Relaxed point defects in Ag2MgSiTe4 (I-4)

Each is one defect in a periodic cell, named by the atoms that it adds and removes. Nearby atoms may have rearranged, and its site needn't be the most stable one. Unless it was free, the lattice is the bulk crystal's, which may come from another functional.

One Te vacancy (Ag12Mg6Si6Te23, charge +2), relaxed in r2SCAN:
47
Lattice="-9.5737 3.1912 -6.1417 -3.1912 9.5737 6.1417 3.1912 9.5737 -6.1417" pbc="T T T"
Ag -6.44 9.546 -9.222
Te -4.53 11.105 -7.849
Te -8.103 14.23 -7.824
Te -8.101 7.865 -7.711
Mg -6.766 12.114 -6.723
Mg -6.454 6.361 -6.064
Ag -3.152 9.47 -6.081
Ag -9.46 9.696 -6.102
Ag -9.55 22.302 -6.131
Te 1.48 8.072 -4.552
Te -1.406 10.974 -4.619
Te -7.928 17.361 -4.622
Te -7.919 4.641 -4.477
Te -4.917 8.09 -4.507
Te -7.845 11.169 -4.407
Si -6.394 3.17 -3.125
Ag -9.598 6.449 -3.101
Si -0.009 9.526 -3.104
Si -6.362 9.602 -3.082
Ag -9.698 12.844 -3.013
Ag -3.278 6.402 -2.932
Ag -2.738 12.366 -2.702
Si -6.781 16.392 -2.696
Te -4.841 17.478 -1.705
Te -1.415 1.695 -1.597
Te -4.901 4.523 -1.594
Te -7.843 8.114 -1.641
Te -1.468 8.1 -1.59
Te -11.298 11.032 -1.603
Te -4.914 11.109 -1.613
Te -7.847 14.482 -1.583
Te -1.472 14.524 -1.612
Ag -5.881 6.708 -0.417
Ag -0.116 12.648 -0.098
Mg -3.086 3.182 0.015
Mg -9.558 9.582 -0.009
Mg -3.237 9.571 0.019
Ag -6.285 12.837 0.043
Mg -3.233 15.907 0.046
Te -8.102 11.363 1.505
Te -1.684 4.987 1.577
Te -1.76 11.313 1.622
Te -4.721 7.888 1.695
Te -4.698 14.288 1.719
Si -3.177 6.393 3.048
Ag -6.39 9.778 3.003
Si -3.197 12.788 3.095

One Te vacancy (Ag12Mg6Si6Te23, charge -2), relaxed in r2SCAN:
47
Lattice="-9.5737 3.1912 -6.1417 -3.1912 9.5737 6.1417 3.1912 9.5737 -6.1417" pbc="T T T"
Si -3.203 12.688 -9.245
Ag -6.421 9.811 -8.849
Te -8.209 14.302 -7.919
Te -8.27 7.898 -7.616
Te -4.782 11.724 -7.523
Te -5.253 16.434 -6.888
Ag -3.439 9.544 -6.479
Mg -6.378 6.501 -6.103
Ag -9.405 10.06 -6.037
Mg -6.522 18.708 -5.994
Mg -6.327 14.057 -5.687
Te -1.446 10.889 -4.784
Te -7.456 11.507 -4.743
Te -7.803 4.626 -4.606
Te 1.48 8.037 -4.531
Te -4.979 8.274 -4.544
Te -8.213 17.456 -4.21
Ag -3.231 6.491 -3.275
Si -6.558 15.659 -3.301
Ag -9.556 6.339 -3.25
Ag -9.428 12.712 -3.151
Si -0.045 9.539 -3.139
Ag -3.302 19.051 -3.073
Si -6.62 9.697 -2.989
Ag -2.652 12.368 -2.821
Te -4.65 4.494 -1.826
Te -5.077 17.279 -1.779
Te -1.419 1.576 -1.682
Te -1.552 8.105 -1.682
Te -4.854 11.197 -1.687
Te -1.444 14.549 -1.685
Te -11.084 10.919 -1.632
Te -7.973 14.462 -1.49
Ag -5.866 6.307 -0.26
Mg -3.237 9.672 -0.057
Ag -12.66 12.615 -0.053
Mg -3.274 16.004 -0.096
Mg -3.009 3.131 -0.004
Ag -6.441 12.708 0.022
Ag -0.008 12.786 -0.006
Te -1.534 5.02 1.495
Te -8.214 11.134 1.525
Te -4.598 7.83 1.602
Te -1.699 11.269 1.643
Te -4.646 14.2 1.565
Si -3.059 6.373 3.022
Si -3.181 12.76 3.077

One Te vacancy (Ag12Mg6Si6Te23, charge +1, atomic moments summing to 0.5 μB), relaxed in r2SCAN:
47
Lattice="-9.5737 3.1912 -6.1417 -3.1912 9.5737 6.1417 3.1912 9.5737 -6.1417" pbc="T T T"
Ag -6.42 9.581 -9.166
Te -4.518 11.15 -7.8
Te -8.122 14.233 -7.778
Te -8.134 7.885 -7.712
Mg -6.879 12 -6.806
Mg -6.433 6.375 -6.12
Ag -9.465 9.735 -6.091
Mg -6.425 19.146 -6.123
Ag -9.566 22.318 -6.139
Ag -3.176 9.488 -6.031
Te -1.413 11.015 -4.611
Te -7.903 4.652 -4.498
Te -4.938 8.084 -4.495
Te 1.483 8.088 -4.523
Te -7.904 17.427 -4.529
Te -7.841 11.183 -4.388
Si -6.389 3.168 -3.135
Ag -9.603 6.419 -3.085
Si -6.375 9.594 -3.069
Si -0.01 9.566 -3.104
Si -6.415 15.994 -3.062
Ag -3.232 6.384 -2.989
Ag -9.669 12.906 -2.954
Ag -3.28 19.224 -3.029
Ag -2.786 12.375 -2.69
Te -1.434 1.692 -1.637
Te -4.896 4.549 -1.615
Te -7.871 8.125 -1.624
Te -1.474 8.118 -1.607
Te -11.304 11.047 -1.622
Te -4.939 11.096 -1.58
Te -7.864 14.52 -1.575
Te -1.467 14.515 -1.613
Te -4.922 17.454 -1.613
Ag -5.908 6.712 -0.404
Mg -3.083 3.191 -0.011
Mg -3.217 9.589 0.032
Ag -6.374 12.849 0.022
Ag -0.014 12.77 -0.011
Mg -3.228 15.966 -0.004
Te -8.093 11.322 1.544
Te -1.676 4.98 1.577
Te -1.735 11.343 1.608
Te -4.707 7.897 1.688
Te -4.682 14.279 1.652
Si -3.183 6.388 3.047
Si -3.204 12.797 3.07

One Te vacancy (Ag12Mg6Si6Te23, charge -1, atomic moments summing to 0.5 μB), relaxed in r2SCAN:
47
Lattice="-9.5737 3.1912 -6.1417 -3.1912 9.5737 6.1417 3.1912 9.5737 -6.1417" pbc="T T T"
Si -3.204 12.719 -9.229
Ag -6.434 9.837 -8.85
Te -8.207 14.308 -7.889
Te -8.276 7.89 -7.648
Te -4.788 11.747 -7.513
Te -5.21 16.561 -6.928
Ag -3.374 9.603 -6.504
Mg -6.424 6.435 -6.175
Ag -9.446 9.978 -6.044
Mg -6.571 18.737 -5.943
Mg -6.239 14.12 -5.742
Te -7.495 11.484 -4.782
Te -1.457 10.892 -4.747
Te -7.821 4.64 -4.579
Te -4.904 8.188 -4.628
Te 1.477 8.054 -4.527
Te -8.243 17.442 -4.187
Si -6.562 15.667 -3.322
Ag -9.566 6.359 -3.226
Ag -3.176 6.433 -3.246
Si -6.341 9.797 -3.241
Si -0.037 9.536 -3.116
Ag -9.468 12.685 -3.114
Ag -3.325 19.043 -3.051
Ag -2.632 12.421 -2.827
Te -4.662 4.515 -1.8
Te -5.104 17.261 -1.771
Te -1.439 1.569 -1.67
Te -1.549 8.095 -1.672
Te -4.848 11.187 -1.681
Te -11.11 10.913 -1.612
Te -1.458 14.568 -1.639
Te -7.95 14.424 -1.525
Ag -5.868 6.318 -0.236
Mg -3.292 16.019 -0.067
Mg -3.025 3.129 0
Mg -3.233 9.62 -0.026
Ag -12.662 12.633 -0.047
Ag -6.475 12.671 0.038
Ag -0.025 12.779 0.003
Te -1.568 5.004 1.518
Te -4.652 14.159 1.541
Te -4.629 7.831 1.638
Te -8.236 11.137 1.569
Te -1.707 11.25 1.64
Si -3.082 6.371 3.039
Si -3.199 12.734 3.076

One Ag vacancy (Ag11Mg6Si6Te24, charge -1), relaxed in r2SCAN:
47
Lattice="-9.5737 3.1912 -6.1417 -3.1912 9.5737 6.1417 3.1912 9.5737 -6.1417" pbc="T T T"
Ag -6.394 9.571 -9.218
Te -8.063 14.279 -7.899
Te -4.649 11.27 -7.768
Te -8.109 7.861 -7.724
Mg -6.418 12.808 -6.222
Ag -9.521 15.896 -6.199
Mg -6.415 6.333 -6.088
Ag -3.183 9.578 -6.14
Ag -9.508 3.254 -6.047
Te -7.824 11.056 -4.557
Te -4.906 14.503 -4.564
Te -7.855 17.426 -4.556
Te -4.904 8.116 -4.537
Te 1.454 8.106 -4.533
Te -1.46 11.022 -4.532
Te -7.876 4.716 -4.366
Si -6.373 3.166 -3.105
Si -6.375 9.584 -3.062
Ag -9.572 12.741 -3.075
Ag -3.15 12.797 -3.097
Si -6.386 15.955 -3.098
Ag -3.244 6.362 -3.049
Si -0.008 9.558 -3.034
Te -7.905 8.062 -1.793
Te -1.455 1.721 -1.573
Te -4.925 4.623 -1.581
Te -1.486 8.051 -1.602
Te -11.331 11.081 -1.592
Te -4.877 11.087 -1.642
Te -7.854 14.486 -1.622
Te -1.458 14.503 -1.606
Te -4.92 17.422 -1.62
Ag -6.435 6.457 -0.084
Mg -9.53 9.535 -0.09
Mg -3.194 9.578 -0.007
Ag -6.379 12.761 -0.004
Mg -3.204 15.944 0.004
Mg -3.14 3.248 0.074
Ag -0.055 6.336 0.085
Te -4.701 7.866 1.6
Te -8.08 11.254 1.595
Te -1.708 11.311 1.61
Te -4.673 14.222 1.64
Te -1.671 4.873 1.784
Si -3.195 6.402 3.043
Ag -6.366 9.587 3.088
Si -3.185 12.76 3.092

One Mg vacancy (Ag12Mg5Si6Te24, charge -2), relaxed in r2SCAN:
47
Lattice="-9.5737 3.1912 -6.1417 -3.1912 9.5737 6.1417 3.1912 9.5737 -6.1417" pbc="T T T"
Ag -6.365 12.755 -12.257
Si -3.215 12.703 -9.181
Ag -6.272 9.706 -9.083
Ag -6.492 15.83 -9.077
Te -8.128 7.903 -7.744
Te -4.772 11.554 -7.615
Te -8.016 14.012 -7.598
Ag -3.319 9.671 -6.256
Mg -6.383 6.394 -6.155
Ag -9.467 15.909 -6.248
Mg -6.386 19.098 -6.155
Mg -0.021 12.767 -6.134
Ag -9.508 9.683 -6.008
Ag -3.266 15.83 -6.028
Te -7.606 11.134 -4.671
Te -5.174 14.393 -4.679
Te -7.832 4.663 -4.513
Te -4.904 8.107 -4.533
Te 1.454 8.123 -4.501
Te -1.517 11.04 -4.541
Te -7.903 17.46 -4.485
Ag -9.441 12.643 -3.191
Ag -3.322 12.875 -3.211
Ag -3.193 6.392 -3.072
Si -6.45 9.574 -3.113
Si -6.348 15.942 -3.126
Si 0.007 15.934 -3.076
Ag -3.2 19.129 -3.075
Si 0.009 9.653 -3.03
Te -1.458 1.715 -1.619
Te -4.908 4.669 -1.631
Te -7.84 8.037 -1.609
Te -1.459 8.087 -1.619
Te -4.917 11.022 -1.641
Te -11.277 11.056 -1.646
Te -1.483 14.449 -1.644
Te -7.86 14.496 -1.642
Te -4.947 17.453 -1.593
Mg -3.185 9.572 -0.015
Ag -6.372 12.766 -0.038
Mg -3.176 15.985 -0.014
Te -1.681 4.897 1.632
Te -4.665 7.812 1.596
Te -8.096 11.284 1.587
Te -1.679 11.302 1.602
Te -4.646 14.223 1.6
Si -3.159 12.764 3.064

One Si vacancy (Ag12Mg6Si5Te24, charge -4), relaxed in r2SCAN:
47
Lattice="-9.5737 3.1912 -6.1417 -3.1912 9.5737 6.1417 3.1912 9.5737 -6.1417" pbc="T T T"
Ag -6.367 12.765 -12.256
Ag -6.278 9.48 -9.393
Si -3.174 12.695 -9.208
Ag -6.44 15.963 -9.022
Te -4.595 11.206 -7.753
Te -8.079 7.851 -7.744
Te -8.136 14.214 -7.569
Mg -6.354 6.176 -6.198
Ag -2.959 9.509 -6.141
Ag -9.547 9.575 -6.127
Mg -0.009 12.75 -6.146
Mg -6.148 12.776 -6.076
Ag -3.223 15.72 -6.133
Mg -6.602 19.125 -6.094
Te -4.954 8.122 -4.618
Te -7.831 11.061 -4.528
Te -4.99 14.532 -4.49
Te -7.772 17.369 -4.502
Te -7.902 4.661 -4.408
Te 1.518 8.106 -4.44
Te -1.43 11.07 -4.431
Ag -3.365 12.761 -3.278
Ag -3.14 6.421 -3.246
Si -6.417 9.53 -3.073
Si -0.063 15.966 -3.091
Si 0.062 9.599 -3.008
Ag -9.503 12.872 -2.931
Ag -3.226 19.051 -2.829
Te -4.828 4.659 -1.716
Te -11.321 11.108 -1.714
Te -1.576 14.502 -1.714
Te -7.818 14.564 -1.665
Te -4.958 17.334 -1.659
Te -1.447 1.728 -1.635
Te -1.48 8.098 -1.621
Te -4.97 11.036 -1.602
Te -7.848 8.112 -1.515
Mg -3.21 16.148 -0.075
Mg -3.213 9.605 0.003
Ag -6.598 12.804 -0.027
Ag -0.003 13.052 0.003
Te -4.697 7.832 1.55
Te -4.627 14.213 1.497
Te -1.715 4.903 1.636
Te -8.116 11.21 1.641
Te -1.702 11.351 1.568
Si -3.173 12.809 3.036

One Si vacancy (Ag12Mg6Si5Te24, charge -3, atomic moments summing to 0.6 μB), relaxed in r2SCAN:
47
Lattice="-9.5737 3.1912 -6.1417 -3.1912 9.5737 6.1417 3.1912 9.5737 -6.1417" pbc="T T T"
Ag -6.37 12.771 -12.261
Ag -6.259 9.459 -9.295
Si -3.182 12.701 -9.198
Ag -6.432 15.959 -9.052
Te -8.075 7.836 -7.734
Te -4.608 11.22 -7.72
Te -8.153 14.23 -7.605
Mg -6.345 6.158 -6.192
Ag -2.976 9.492 -6.157
Ag -3.203 15.78 -6.157
Ag -9.55 9.575 -6.137
Mg -6.219 12.804 -6.073
Mg -0.003 12.751 -6.144
Mg -6.508 19.097 -6.095
Te -4.945 8.113 -4.625
Te -7.85 11.065 -4.522
Te -1.447 11.058 -4.451
Te -4.962 14.575 -4.51
Te -7.8 17.325 -4.544
Te -7.9 4.652 -4.411
Te 1.541 8.093 -4.432
Ag -3.148 6.402 -3.241
Ag -3.341 12.784 -3.193
Si -6.402 9.542 -3.099
Si -0.041 15.966 -3.087
Si 0.05 9.585 -3.022
Ag -9.531 12.861 -2.903
Ag -3.197 19.063 -2.859
Te -4.838 4.659 -1.701
Te -11.31 11.072 -1.662
Te -1.58 14.528 -1.682
Te -7.816 14.583 -1.708
Te -4.949 17.352 -1.705
Te -1.443 1.732 -1.63
Te -7.827 8.104 -1.555
Te -1.487 8.089 -1.633
Te -4.98 11.06 -1.608
Mg -3.242 16.176 -0.051
Mg -3.208 9.608 -0.01
Ag -6.618 12.816 -0.049
Ag -0.058 12.983 -0.004
Te -4.637 14.204 1.487
Te -1.71 4.902 1.637
Te -4.678 7.843 1.564
Te -1.707 11.326 1.595
Te -8.106 11.226 1.651
Si -3.179 12.809 3.038

One interstitial Te atom (Ag12Mg6Si6Te25, charge -2), loosely relaxed in r2SCAN:
49
Lattice="-9.5737 3.1912 -6.1417 -3.1912 9.5737 6.1417 3.1912 9.5737 -6.1417" pbc="T T T"
Si -3.241 12.592 -9.112
Ag -6.198 8.773 -8.326
Te -8.031 14.31 -7.925
Te -4.777 11.158 -7.676
Te -8.105 7.238 -6.881
Ag -9.302 3.589 -6.288
Ag -9.189 9.687 -6.343
Ag -3.09 9.571 -6.159
Mg -6.444 12.786 -6.186
Ag -9.509 15.885 -6.211
Mg -6.524 19.049 -6.169
Mg -5.816 6.286 -5.86
Te 1.222 8.724 -5.136
Te -4.871 14.478 -4.609
Te -1.635 11.258 -4.465
Te -7.912 17.339 -4.452
Te -7.63 4.691 -4.434
Te -7.867 11.161 -4.431
Te -4.684 8.214 -4.29
Te 1.134 5.899 -3.734
Ag -9.568 6.508 -3.309
Si -0.053 9.726 -3.226
Ag -9.882 12.834 -3.175
Si -6.383 9.63 -3.053
Si -6.354 15.894 -3.136
Si -0.068 15.95 -3.14
Ag -3.171 6.24 -2.955
Ag -3.314 12.872 -2.943
Te -1.421 1.86 -1.794
Te -7.921 14.411 -1.798
Te -7.883 8.107 -1.663
Te -1.346 8.112 -1.681
Te -4.9 17.39 -1.675
Te -11.378 11.038 -1.621
Te -1.456 14.511 -1.606
Te -4.933 4.507 -1.523
Te -4.973 11.063 -1.525
Ag -6.352 6.408 -0.08
Mg -3.118 9.556 -0.068
Ag -6.827 12.521 -0.12
Mg -3.082 3.119 0.03
Mg -3.383 15.819 0.041
Te -5.191 14.117 1.348
Te -1.699 5.112 1.457
Te -1.832 11.429 1.49
Te -4.685 7.895 1.556
Te -8.245 11.065 1.688
Si -3.206 13.187 2.898
Ag -6.308 9.604 3.113

One interstitial Te atom (Ag12Mg6Si6Te25, charge -1, atomic moments summing to 0.6 μB), loosely relaxed in r2SCAN:
49
Lattice="-9.5737 3.1912 -6.1417 -3.1912 9.5737 6.1417 3.1912 9.5737 -6.1417" pbc="T T T"
Si -3.235 12.658 -9.158
Ag -5.932 8.741 -8.424
Te -8.073 14.275 -7.915
Te -4.762 11.231 -7.731
Te -8.036 7.388 -7.055
Ag -9.422 3.495 -6.304
Ag -3.171 9.53 -6.234
Mg 0.012 12.706 -6.17
Mg -6.462 12.771 -6.183
Ag -9.516 15.877 -6.2
Mg -6.468 19.108 -6.183
Ag -9.382 9.601 -6.118
Mg -5.868 6.213 -5.874
Te 1.129 8.608 -5.078
Te -4.846 14.434 -4.622
Te -7.728 4.663 -4.488
Te -1.671 11.194 -4.521
Te -7.811 17.302 -4.537
Te -4.743 8.201 -4.352
Te -7.874 11.145 -4.428
Te 1.323 6.081 -3.648
Ag -9.584 6.465 -3.237
Si -0.132 9.716 -3.174
Ag -9.856 12.85 -3.161
Si -6.308 15.864 -3.155
Si -6.392 9.62 -3.052
Si -0.076 15.954 -3.122
Ag -3.3 12.824 -2.976
Ag -3.163 6.358 -2.94
Te -1.448 1.873 -1.771
Te -7.881 14.402 -1.797
Te -7.889 8.104 -1.665
Te -4.887 17.361 -1.677
Te -4.959 4.592 -1.583
Te -1.361 8.11 -1.605
Te -11.375 11.043 -1.63
Te -1.45 14.459 -1.625
Te -4.958 11.048 -1.534
Ag -6.374 6.43 -0.058
Ag -6.698 12.606 -0.089
Mg -3.138 9.579 -0.023
Mg -3.341 15.754 0.001
Te -5.114 14.189 1.444
Te -1.767 5.011 1.508
Te -1.824 11.458 1.526
Te -4.692 7.895 1.578
Te -8.206 11.151 1.668
Si -3.169 13.198 2.948
Ag -6.337 9.608 3.122

One interstitial Mg atom (Ag12Mg7Si6Te24, charge +2), relaxed in r2SCAN:
49
Lattice="-9.5737 3.1912 -6.1417 -3.1912 9.5737 6.1417 3.1912 9.5737 -6.1417" pbc="T T T"
Ag -6.377 9.553 -9.227
Si -3.347 12.736 -9.233
Ag -6.454 15.94 -9.224
Te -8.136 14.229 -7.771
Te -8.044 7.867 -7.724
Te -4.711 11.255 -7.743
Mg -6.448 18.963 -6.333
Mg -6.314 6.364 -6.153
Ag -9.551 15.979 -6.165
Ag -9.517 9.592 -6.144
Ag -3.21 9.564 -6.145
Mg -6.422 12.775 -6.148
Ag -3.209 16.049 -6.036
Ag -9.512 22.178 -6.036
Mg 0.011 12.736 -5.948
Te -4.882 14.455 -4.552
Te -7.897 4.694 -4.55
Te -4.86 8.076 -4.526
Te 1.45 8.057 -4.509
Te -7.816 11.008 -4.521
Te -1.512 10.985 -4.504
Te -7.858 17.415 -4.535
Mg -3.177 3.158 -3.206
Ag -3.17 6.349 -3.075
Si -6.347 9.541 -3.086
Si -0.015 9.54 -3.066
Ag -3.204 12.745 -3.066
Ag -9.48 12.754 -3.071
Si -6.345 15.952 -3.127
Te -7.801 8.002 -1.687
Te -11.272 11.075 -1.655
Te -1.45 14.463 -1.661
Te -4.941 17.499 -1.681
Te -1.405 1.728 -1.602
Te -4.951 4.598 -1.604
Te -1.452 8.043 -1.617
Te -4.903 11.023 -1.609
Te -7.785 14.484 -1.635
Mg -3.122 16.089 -0.197
Mg -3.14 9.568 -0.036
Ag -6.348 12.759 -0.014
Te -8.237 11.279 1.514
Te -1.683 4.971 1.601
Te -4.628 7.891 1.609
Te -1.623 11.263 1.598
Te -4.509 14.238 1.561
Ag -6.381 9.611 3.022
Si -3.185 6.397 3.057
Si -3.009 12.751 3.06

One interstitial Mg atom (Ag12Mg7Si6Te24, charge +1, atomic moments summing to 0.6 μB), relaxed in r2SCAN:
49
Lattice="-9.5737 3.1912 -6.1417 -3.1912 9.5737 6.1417 3.1912 9.5737 -6.1417" pbc="T T T"
Ag -6.347 9.545 -9.26
Si -3.372 12.792 -9.241
Ag -6.453 15.94 -9.237
Te -8.041 7.878 -7.777
Te -8.117 14.229 -7.756
Te -4.765 11.23 -7.745
Mg -6.358 6.382 -6.141
Ag -9.483 9.576 -6.147
Ag -3.229 9.592 -6.138
Mg -6.431 12.719 -6.137
Ag -9.584 22.198 -6.074
Mg 0.049 12.8 -5.952
Ag -3.18 16.047 -6.006
Te -7.996 4.74 -4.632
Te -4.898 14.451 -4.561
Te -7.841 17.402 -4.574
Te -4.83 8.044 -4.514
Te 1.433 8.051 -4.516
Te -7.826 10.996 -4.468
Te -1.477 11.008 -4.527
Mg -3.263 3.173 -3.211
Si -6.316 9.515 -3.083
Si -0.001 9.56 -3.068
Ag -3.19 12.759 -3.092
Si -6.36 15.943 -3.127
Ag -3.088 6.317 -3.044
Ag -9.505 12.753 -3.028
Te -7.761 7.967 -1.695
Te -1.462 14.477 -1.656
Te -4.961 17.495 -1.678
Te -1.453 1.738 -1.621
Te -1.421 8.059 -1.606
Te -4.864 11.014 -1.632
Te -11.278 11.061 -1.609
Te -7.798 14.492 -1.614
Te -4.815 4.7 -1.504
Mg -9.571 9.386 -0.204
Mg -3.157 16.08 -0.184
Mg -3.142 9.547 -0.028
Ag -6.37 12.707 -0.026
Ag 0.001 12.776 -0.035
Te -8.217 11.208 1.462
Te -4.521 14.202 1.531
Te -1.623 11.242 1.602
Te -1.649 4.997 1.65
Te -4.63 7.915 1.656
Ag -6.431 9.63 3.009
Si -3.178 6.411 3.073
Si -3.029 12.733 3.055

One interstitial Si atom (Ag12Mg6Si7Te24, charge +4), relaxed in r2SCAN:
49
Lattice="-9.5737 3.1912 -6.1417 -3.1912 9.5737 6.1417 3.1912 9.5737 -6.1417" pbc="T T T"
Ag -5.845 9.51 -9.207
Si -3.18 12.761 -9.178
Te -7.926 7.78 -7.9
Te -4.614 11.353 -7.659
Te -8.098 14.318 -7.737
Ag -3.033 9.637 -6.242
Mg -6.436 12.787 -6.106
Ag -3.276 15.926 -6.148
Ag -9.594 15.966 -6.091
Mg -6.201 6.246 -5.783
Te -4.935 8.369 -4.657
Te -7.729 17.361 -4.671
Te -7.97 11.049 -4.589
Te -1.449 11.11 -4.583
Te -4.923 14.45 -4.512
Te -7.936 4.659 -4.377
Te 1.451 7.914 -4.308
Si -6.468 9.634 -3.097
Si 0.018 9.78 -3.093
Ag -9.676 12.643 -3.058
Ag -3.193 12.781 -3.113
Si -6.384 15.924 -3.097
Ag -9.634 6.519 -3.025
Ag -3.772 6.597 -2.984
Ag -3.191 19.046 -3.032
Si 0.035 6.353 -2.83
Te -1.563 8.155 -1.792
Te -4.951 11.127 -1.678
Te -1.375 14.365 -1.709
Te -8.077 14.593 -1.732
Te -1.472 1.608 -1.573
Te -7.814 8.104 -1.629
Te -11.277 10.945 -1.558
Te -4.935 17.371 -1.599
Te -4.947 4.649 -1.535
Ag -6.82 12.638 -0.349
Ag 0.03 6.379 -0.23
Mg -3.117 15.858 -0.231
Ag -12.474 12.871 -0.133
Mg -3.11 3.242 -0.013
Mg -9.413 9.62 0.032
Mg -3.536 9.642 0.173
Te -1.63 4.983 1.522
Te -1.699 11.197 1.541
Te -4.746 7.734 1.658
Te -7.998 11.335 1.715
Te -4.57 14.329 1.884
Si -3.143 6.363 3.038
Si -3.133 12.519 3.1

One interstitial Si atom (Ag12Mg6Si7Te24, charge +3, atomic moments summing to 0.6 μB), relaxed in r2SCAN:
49
Lattice="-9.5737 3.1912 -6.1417 -3.1912 9.5737 6.1417 3.1912 9.5737 -6.1417" pbc="T T T"
Ag -6.149 9.593 -9.249
Si -3.188 12.753 -9.183
Te -7.988 7.754 -7.851
Te -8.076 14.306 -7.752
Te -4.64 11.31 -7.7
Ag -3.124 9.612 -6.168
Mg -6.402 12.78 -6.124
Ag -3.236 15.933 -6.148
Ag -9.556 15.958 -6.102
Mg -6.256 6.271 -5.886
Te -4.899 8.235 -4.558
Te -7.897 11.03 -4.569
Te -1.486 11.108 -4.558
Te -7.809 17.425 -4.595
Te 1.416 8.031 -4.481
Te -4.942 14.499 -4.525
Te -7.921 4.637 -4.432
Ag -3.427 6.441 -3.053
Ag -9.589 6.486 -3.054
Si -6.422 9.606 -3.067
Si 0.001 9.762 -3.086
Ag -9.597 12.68 -3.066
Ag -3.217 12.83 -3.103
Si -6.407 15.961 -3.087
Ag -3.198 19.082 -3.049
Si -0.004 6.361 -2.917
Te -1.534 8.197 -1.681
Te -4.919 11.12 -1.654
Te -1.375 14.392 -1.687
Te -7.963 14.529 -1.667
Te -1.482 1.616 -1.564
Te -4.938 4.661 -1.574
Te -7.822 8.105 -1.611
Te -11.281 11.001 -1.595
Te -4.956 17.425 -1.61
Mg -3.166 15.874 -0.253
Ag 0.039 6.379 -0.148
Ag -6.571 12.74 -0.135
Mg -3.158 3.226 -0.013
Mg -9.482 9.608 0.011
Ag -12.634 12.755 -0.027
Mg -3.447 9.635 0.14
Te -1.653 4.957 1.538
Te -4.724 7.767 1.65
Te -1.684 11.218 1.565
Te -8.04 11.319 1.681
Te -4.616 14.222 1.7
Si -3.143 6.37 3.037
Si -3.164 12.542 3.088

Te in place of one Ag atom (Ag11Mg6Si6Te25, charge +3), loosely relaxed in r2SCAN:
48
Lattice="-9.5737 3.1912 -6.1417 -3.1912 9.5737 6.1417 3.1912 9.5737 -6.1417" pbc="T T T"
Ag -6.291 9.471 -9.125
Si -3.158 12.678 -9.129
Ag -6.46 16.027 -9.143
Te -8.149 7.87 -7.735
Te -4.667 11.258 -7.712
Te -8.091 14.248 -7.741
Mg -6.326 6.434 -6.231
Ag -3.222 9.542 -6.092
Mg -6.38 12.771 -6.106
Mg -0.062 12.823 -6.066
Ag -9.552 15.955 -6.147
Ag -3.207 15.966 -6.116
Mg -6.317 19.081 -6.045
Te -4.932 8.085 -4.502
Te -7.865 11.018 -4.536
Te -1.492 11.028 -4.53
Te -4.896 14.492 -4.521
Te -7.865 17.391 -4.523
Te -7.812 4.759 -4.38
Te 1.411 7.952 -4.367
Ag -9.465 12.843 -3.154
Ag -3.208 6.399 -3.064
Si -6.395 9.57 -3.068
Ag -3.228 12.751 -3.079
Si -6.375 15.938 -3.077
Si -0.093 15.914 -3.138
Ag -3.32 19.073 -3.147
Si -0.042 9.647 -3.017
Te -1.618 1.79 -1.801
Te -11.155 10.999 -1.763
Te -4.937 4.697 -1.621
Te -7.856 8.076 -1.616
Te -1.463 8.084 -1.644
Te -4.929 11.043 -1.623
Te -1.455 14.438 -1.632
Te -7.817 14.46 -1.606
Te -4.964 17.452 -1.607
Mg -3.244 15.903 -0.12
Ag -0.009 6.427 -0.009
Mg -3.202 9.57 -0.046
Ag -6.308 12.79 -0.014
Te -0.005 19.113 -0.035
Te -1.692 4.955 1.607
Te -4.687 7.873 1.6
Te -1.693 11.281 1.571
Te -8.079 11.357 1.584
Te -4.666 14.255 1.634
Si -3.111 12.8 2.977

Te in place of one Ag atom (Ag11Mg6Si6Te25, charge +1), loosely relaxed in r2SCAN:
48
Lattice="-9.5737 3.1912 -6.1417 -3.1912 9.5737 6.1417 3.1912 9.5737 -6.1417" pbc="T T T"
Te -6.973 15.478 -9.581
Ag -6.397 9.486 -9.211
Si -3.08 12.653 -9.153
Te -4.67 11.232 -7.798
Te -8.095 7.851 -7.687
Te -8.382 14.066 -7.67
Ag -3.194 9.551 -6.183
Mg -6.311 6.436 -6.093
Ag -9.482 9.59 -6.058
Mg 0.043 12.648 -6.101
Mg -6.252 12.781 -6.138
Te -7.699 4.474 -4.562
Te -4.859 14.592 -4.591
Te -7.801 17.458 -4.552
Te 1.444 8.039 -4.507
Te -4.829 8.138 -4.482
Te -1.525 11.001 -4.521
Te -7.774 11.12 -4.531
Ag -3.169 12.869 -3.152
Si -0.172 9.396 -3.133
Si -6.257 9.689 -3.058
Ag -9.52 12.803 -3.061
Si -6.364 15.973 -3.083
Ag -3.293 6.306 -2.991
Te -7.778 8.187 -1.804
Te -1.406 1.681 -1.589
Te -11.249 11.095 -1.594
Te -4.808 11.193 -1.632
Te -7.815 14.509 -1.602
Te -1.485 14.53 -1.632
Te -4.895 17.439 -1.627
Te -4.924 4.584 -1.496
Te -1.538 7.998 -1.543
Ag -6.401 6.53 -0.117
Mg -9.467 9.535 -0.071
Mg -3.187 9.655 0.006
Ag -6.325 12.814 0.012
Mg -3.251 15.92 0.008
Ag -0.026 19.065 0.041
Ag -0.052 12.912 0.069
Te -1.916 5.113 1.565
Te -4.715 7.935 1.593
Te -8.012 11.271 1.587
Te -1.686 11.331 1.644
Te -4.675 14.244 1.704
Si -3.276 6.558 3.148
Ag -6.369 9.611 3.095
Si -3.175 12.772 3.111
